Relaxed structures: P63/mmc AuSn(10-11) on I41md NbAs(001)

4 cells of AuSn(10-11) on 10 of NbAs(001), with [1-10-1] along [110]; the film is strained by +4.7% and −2.4% in the plane and −1.1% along its normal. The learned potential PET-MAD placed the film on the substrate, for up to three pairs of terminations. DFT then relaxed up to 6 Å on each side of the interface, with the rest of the substrate held and the rest of the film rigid, and the same atoms of each slab alone.

The interface (40 As, 32 Au, 40 Nb and 32 Sn atoms), relaxed in r2SCAN+rVV10:
144
Lattice="-6.9071 6.9071 0 -10.3606 -6.9071 0 0 0 35.84" pbc="T T F"
As -8.636 -5.187 6.868
As -12.09 -1.734 6.868
As -8.636 -1.734 6.868
As -5.183 -1.734 6.868
As -12.09 1.72 6.868
As -8.636 1.72 6.868
As -5.183 1.72 6.868
As -1.729 1.72 6.868
As -8.636 5.173 6.868
As -5.183 5.173 6.868
Nb -10.36 -3.46 7.792
Nb -6.907 -3.46 7.792
Nb -13.814 -0.006 7.792
Nb -10.36 -0.006 7.792
Nb -6.907 -0.006 7.792
Nb -3.453 -0.006 7.792
Nb -10.36 3.447 7.792
Nb -6.907 3.447 7.792
Nb -3.453 3.447 7.792
Nb -6.907 6.901 7.792
As -10.36 -5.187 9.791
As -13.813 -1.734 9.791
As -10.36 -1.734 9.791
As -6.906 -1.734 9.791
As -3.453 -1.734 9.791
As -13.813 1.72 9.791
As -10.36 1.72 9.791
As -6.906 1.72 9.791
As -3.453 1.72 9.791
As -6.906 5.173 9.791
Nb -12.086 -3.459 10.764
Nb -8.633 -3.459 10.764
Nb -15.54 -0.005 10.764
Nb -12.086 -0.005 10.764
Nb -8.633 -0.005 10.764
Nb -5.179 -0.005 10.764
Nb -1.725 -0.005 10.764
Nb -12.086 3.448 10.764
Nb -8.633 3.448 10.764
Nb -5.179 3.448 10.764
As -13.812 -3.451 12.721
As -6.907 -3.454 12.718
As -10.355 -3.447 12.705
As -13.814 -0.014 12.72
As -10.351 0.004 12.726
As -6.909 0.002 12.73
As -3.45 -0.009 12.721
As -10.355 3.442 12.732
As -6.916 3.439 12.727
As -6.913 6.89 12.707
Nb -8.641 -5.19 13.649
Nb -12.077 -5.182 13.655
Nb -12.073 -1.721 13.68
Nb -8.634 -1.715 13.695
Nb -5.178 -1.732 13.678
Nb -12.084 1.711 13.687
Nb -8.634 1.721 13.731
Nb -5.182 1.729 13.687
Nb -8.629 5.162 13.707
Nb -5.195 5.165 13.68
As -12.044 -3.479 15.621
As -8.667 -3.483 15.607
As -15.594 0.025 15.62
As -1.695 0.038 15.634
As -12.016 -0.029 15.686
As -8.669 -0.014 15.729
As -5.192 0.004 15.659
As -12.077 3.432 15.651
As -8.599 3.446 15.734
As -5.255 3.457 15.676
Nb -13.826 -1.729 16.387
Nb -6.905 -1.761 16.481
Nb -3.452 -1.701 16.467
Nb -13.818 1.693 16.465
Nb -3.457 1.741 16.482
Nb -10.357 -5.176 16.726
Nb -10.357 -1.826 16.684
Nb -10.377 1.74 16.709
Nb -6.894 1.686 16.699
Nb -6.907 5.279 16.664
Sn -7.894 -3.44 18.557
Sn -13.004 -3.251 18.622
Sn -14.581 -0.31 18.742
Sn -2.587 -0.141 18.712
Sn -10.757 3.808 18.902
Sn -6.681 -0.328 18.993
Au -12.476 1.62 18.975
Au -8.637 1.699 19.018
Au -4.792 1.657 19.004
Sn -6.67 3.715 19.004
Au -10.309 -6.753 19.105
Sn -10.536 -0.293 19.097
Au -10.448 -3.569 19.154
Au -6.145 -2.961 20.642
Au -4.455 4.042 20.724
Au -8.774 3.952 20.825
Sn -10.335 -5.086 21.505
Au -1.944 -0.255 21.501
Au -15.132 -0.179 21.491
Sn -12.829 1.338 21.702
Sn -4.243 1.418 21.713
Au -10.59 -0.644 21.81
Au -6.356 -0.435 21.774
Sn -8.592 1.321 21.755
Sn -12.581 -2.448 22.179
Sn -8.461 -2.444 22.157
Sn -4.05 -2.162 22.283
Sn -6.647 4.827 22.294
Au -8.17 -5.043 23.427
Au -10.76 1.864 23.427
Au -6.443 1.864 23.427
Au -2.126 1.864 23.427
Sn -14.812 -0.72 24.725
Sn -10.495 -0.72 24.725
Sn -6.178 -0.72 24.725
Sn -1.861 -0.72 24.725
Au -12.591 -2.632 24.967
Au -8.274 -2.632 24.967
Au -3.957 -2.632 24.967
Au -6.548 4.275 24.967
Sn -10.367 -4.521 25.19
Sn -12.957 2.386 25.19
Sn -8.64 2.386 25.19
Sn -4.323 2.386 25.19
Au -17.003 -0.161 26.463
Au -12.686 -0.161 26.463
Au -8.369 -0.161 26.463
Au -4.052 -0.161 26.463
Sn -12.462 -2.914 27.71
Sn -8.146 -2.914 27.71
Sn -10.736 3.994 27.71
Sn -6.419 3.994 27.71
Au -10.274 -4.703 28.088
Au -12.864 2.204 28.088
Au -8.547 2.204 28.088
Au -4.23 2.204 28.088
Sn -14.982 0.489 28.38
Sn -10.665 0.489 28.38
Sn -6.348 0.489 28.38
Sn -2.031 0.489 28.38
Au -14.63 -2.029 29.061
Au -10.313 -2.029 29.061
Au -5.996 -2.029 29.061
Au -8.586 4.878 29.061

The strained slab of P63/mmc AuSn(10-11) alone (32 Au and 32 Sn atoms), relaxed in r2SCAN+rVV10:
64
Lattice="-6.9071 6.9071 0 -10.3606 -6.9071 0 0 0 24" pbc="T T F"
Sn -12.716 -3.802 6.808
Sn -8.41 -3.819 6.797
Sn -10.995 3.112 6.799
Sn -6.673 3.125 6.807
Au -10.55 -5.714 7.1
Au -13.131 1.196 7.102
Au -8.817 1.214 7.101
Au -4.505 1.215 7.102
Sn -15.261 -0.466 7.168
Sn -10.935 -0.46 7.172
Sn -6.626 -0.452 7.174
Sn -2.322 -0.462 7.169
Au -6.265 -3.011 8.449
Au -10.569 -3.012 8.463
Au -8.851 3.895 8.467
Au -4.524 3.894 8.473
Sn -10.282 -5.538 9.842
Sn -12.871 1.373 9.842
Sn -8.553 1.364 9.843
Sn -4.237 1.363 9.845
Au -14.968 -0.508 10.002
Au -10.651 -0.509 10.004
Au -6.334 -0.513 10.005
Au -2.018 -0.511 10.002
Sn -12.741 -2.407 10.243
Sn -8.427 -2.412 10.24
Sn -4.117 -2.412 10.238
Sn -6.701 4.498 10.241
Au -8.158 -4.998 11.571
Au -10.748 1.909 11.571
Au -6.431 1.909 11.571
Au -2.114 1.909 11.571
Sn -14.8 -0.675 12.869
Sn -10.483 -0.675 12.869
Sn -6.166 -0.675 12.869
Sn -1.849 -0.675 12.869
Au -12.579 -2.588 13.111
Au -8.262 -2.588 13.111
Au -3.945 -2.588 13.111
Au -6.536 4.319 13.111
Sn -10.354 -4.477 13.334
Sn -12.945 2.43 13.334
Sn -8.628 2.43 13.334
Sn -4.311 2.43 13.334
Au -16.991 -0.116 14.607
Au -12.674 -0.116 14.607
Au -8.357 -0.116 14.607
Au -4.04 -0.116 14.607
Sn -12.45 -2.869 15.854
Sn -8.133 -2.869 15.854
Sn -10.724 4.038 15.854
Sn -6.407 4.038 15.854
Au -10.262 -4.658 16.232
Au -12.852 2.249 16.232
Au -8.535 2.249 16.232
Au -4.218 2.249 16.232
Sn -14.97 0.534 16.524
Sn -10.653 0.534 16.524
Sn -6.336 0.534 16.524
Sn -2.019 0.534 16.524
Au -14.618 -1.984 17.205
Au -10.301 -1.984 17.205
Au -5.984 -1.984 17.205
Au -8.574 4.923 17.205

The interface (40 As, 32 Au, 40 Nb and 32 Sn atoms), relaxed in r2SCAN+rVV10:
144
Lattice="-6.9071 6.9071 0 -10.3606 -6.9071 0 0 0 35.84" pbc="T T F"
As -8.636 -5.187 7.006
As -12.09 -1.734 7.006
As -8.636 -1.734 7.006
As -5.183 -1.734 7.006
As -12.09 1.72 7.006
As -8.636 1.72 7.006
As -5.183 1.72 7.006
As -1.729 1.72 7.006
As -8.636 5.173 7.006
As -5.183 5.173 7.006
Nb -10.36 -3.46 7.93
Nb -6.907 -3.46 7.93
Nb -13.814 -0.006 7.93
Nb -10.36 -0.006 7.93
Nb -6.907 -0.006 7.93
Nb -3.453 -0.006 7.93
Nb -10.36 3.447 7.93
Nb -6.907 3.447 7.93
Nb -3.453 3.447 7.93
Nb -6.907 6.901 7.93
As -10.36 -5.187 9.929
As -13.813 -1.734 9.929
As -10.36 -1.734 9.929
As -6.906 -1.734 9.929
As -3.453 -1.734 9.929
As -13.813 1.72 9.929
As -10.36 1.72 9.929
As -6.906 1.72 9.929
As -3.453 1.72 9.929
As -6.906 5.173 9.929
Nb -12.086 -3.459 10.902
Nb -8.633 -3.459 10.902
Nb -15.54 -0.005 10.902
Nb -12.086 -0.005 10.902
Nb -8.633 -0.005 10.902
Nb -5.179 -0.005 10.902
Nb -1.725 -0.005 10.902
Nb -12.086 3.448 10.902
Nb -8.633 3.448 10.902
Nb -5.179 3.448 10.902
As -6.9 6.9 12.843
As -13.801 -3.455 12.851
As -10.359 -3.42 12.852
As -6.902 -3.426 12.865
As -13.802 -0.002 12.852
As -10.366 0.018 12.874
As -6.917 0.01 12.864
As -3.435 -0.014 12.854
As -10.363 3.446 12.87
As -6.911 3.43 12.856
Nb -12.063 -5.159 13.806
Nb -8.634 -5.163 13.783
Nb -5.17 -1.714 13.842
Nb -12.096 1.736 13.847
Nb -5.164 1.716 13.787
Nb -8.615 5.146 13.82
Nb -5.176 5.157 13.797
Nb -12.092 -1.726 13.868
Nb -8.639 -1.686 13.851
Nb -8.643 1.735 13.876
As -8.712 -3.45 15.747
As -15.47 0.025 15.712
As -1.639 0.01 15.696
As -12.048 -3.47 15.841
As -12.05 0.001 15.819
As -5.209 0.057 15.776
As -5.177 3.368 15.758
As -12.007 3.466 15.827
As -8.679 0.053 15.871
As -8.648 3.458 15.884
Nb -6.934 -1.786 16.539
Nb -13.882 -1.781 16.63
Nb -6.806 5.193 16.612
Nb -10.296 -5.224 16.707
Nb -3.39 -1.594 16.68
Nb -3.394 1.663 16.748
Nb -13.817 1.792 16.679
Nb -10.359 -1.73 16.871
Nb -10.409 1.76 16.942
Nb -6.903 1.767 16.883
Au -12.729 -0.164 18.524
Au -1.216 -0.043 18.522
Au -5.388 -0.646 18.569
Sn -8.088 -3.379 18.837
Au -8.231 -0.668 18.759
Au -4.732 3.017 18.762
Sn -15.522 0.086 18.964
Sn -10.733 4.09 19.205
Au -10.557 -4.32 19.324
Au -8.773 2.1 19.254
Sn -7.122 4.345 19.328
Sn -12.742 -2.709 19.372
Au -12.621 2.269 19.598
Sn -3.318 0.717 19.896
Sn -10.534 0.105 19.963
Sn -6.431 1.133 20.22
Au -15.189 -2.074 20.974
Au -6.475 -2.351 21.078
Au -9.045 4.669 21.26
Au -10.896 -2.43 21.451
Sn -10.559 -5.028 22.171
Sn -13.128 2.002 22.321
Sn -8.839 2.068 22.349
Sn -4.577 2.401 22.39
Au -15.245 0.229 22.526
Au -2.409 0.248 22.555
Au -6.534 0.04 22.726
Au -10.831 0.117 22.687
Sn -8.6 -1.85 22.877
Sn -4.344 -1.783 22.908
Sn -13.12 -1.612 22.927
Sn -6.936 5.251 22.922
Au -12.801 -4.382 24.145
Au -8.484 -4.382 24.145
Au -11.074 2.526 24.145
Au -6.757 2.526 24.145
Sn -15.1 -0.039 25.485
Sn -10.783 -0.039 25.485
Sn -6.466 -0.039 25.485
Sn -2.149 -0.039 25.485
Au -12.873 -1.949 25.71
Au -8.557 -1.949 25.71
Au -4.24 -1.949 25.71
Au -6.83 4.958 25.71
Sn -10.668 -3.826 25.895
Sn -6.351 -3.826 25.895
Sn -8.942 3.081 25.895
Sn -4.625 3.081 25.895
Au -10.392 -6.353 27.239
Au -12.982 0.555 27.239
Au -8.665 0.555 27.239
Au -4.348 0.555 27.239
Sn -12.596 -1.997 28.563
Sn -8.279 -1.997 28.563
Sn -3.962 -1.997 28.563
Sn -6.552 4.91 28.563
Au -10.415 -3.673 28.666
Au -6.098 -3.673 28.666
Au -8.688 3.235 28.666
Au -4.371 3.235 28.666
Sn -15.161 1.341 28.938
Sn -10.844 1.341 28.938
Sn -6.527 1.341 28.938
Sn -2.211 1.341 28.938

The strained slab of P63/mmc AuSn(10-11) alone (32 Au and 32 Sn atoms), relaxed in r2SCAN+rVV10:
64
Lattice="-6.9071 6.9071 0 -10.3606 -6.9071 0 0 0 24" pbc="T T F"
Au -13.2 -0.426 6.969
Au -8.882 -0.425 6.97
Au -4.566 -0.424 6.968
Au -7.157 6.482 6.967
Sn -12.738 -2.979 7.291
Sn -8.422 -2.978 7.294
Sn -11.014 3.93 7.296
Sn -6.696 3.93 7.294
Au -10.566 -4.602 7.798
Au -13.158 2.304 7.798
Au -8.841 2.305 7.798
Au -4.523 2.306 7.798
Sn -15.348 0.56 8.182
Sn -11.03 0.561 8.183
Sn -6.712 0.563 8.184
Sn -2.396 0.562 8.182
Au -10.786 -2.23 9.321
Au -6.468 -2.23 9.322
Au -9.058 4.678 9.322
Au -4.743 4.678 9.321
Sn -10.513 -4.79 10.675
Sn -13.103 2.117 10.676
Sn -8.786 2.118 10.676
Sn -4.47 2.118 10.675
Au -15.169 0.186 10.919
Au -10.852 0.185 10.919
Au -6.535 0.185 10.919
Au -2.219 0.186 10.919
Sn -12.957 -1.709 11.094
Sn -8.639 -1.709 11.094
Sn -4.322 -1.709 11.094
Sn -6.913 5.199 11.095
Au -12.726 -4.29 12.417
Au -8.409 -4.29 12.417
Au -10.999 2.617 12.417
Au -6.682 2.617 12.417
Sn -15.024 0.053 13.756
Sn -10.707 0.053 13.756
Sn -6.39 0.053 13.756
Sn -2.074 0.053 13.756
Au -12.798 -1.858 13.981
Au -8.481 -1.858 13.981
Au -4.164 -1.858 13.981
Au -6.754 5.049 13.981
Sn -10.593 -3.735 14.166
Sn -6.276 -3.735 14.166
Sn -8.866 3.172 14.166
Sn -4.549 3.172 14.166
Au -10.316 -6.261 15.51
Au -12.906 0.646 15.51
Au -8.589 0.646 15.51
Au -4.273 0.646 15.51
Sn -12.52 -1.905 16.834
Sn -8.203 -1.905 16.834
Sn -3.886 -1.905 16.834
Sn -6.476 5.002 16.834
Au -10.339 -3.581 16.937
Au -6.022 -3.581 16.937
Au -8.613 3.326 16.937
Au -4.296 3.326 16.937
Sn -15.086 1.433 17.209
Sn -10.769 1.433 17.209
Sn -6.452 1.433 17.209
Sn -2.135 1.433 17.209
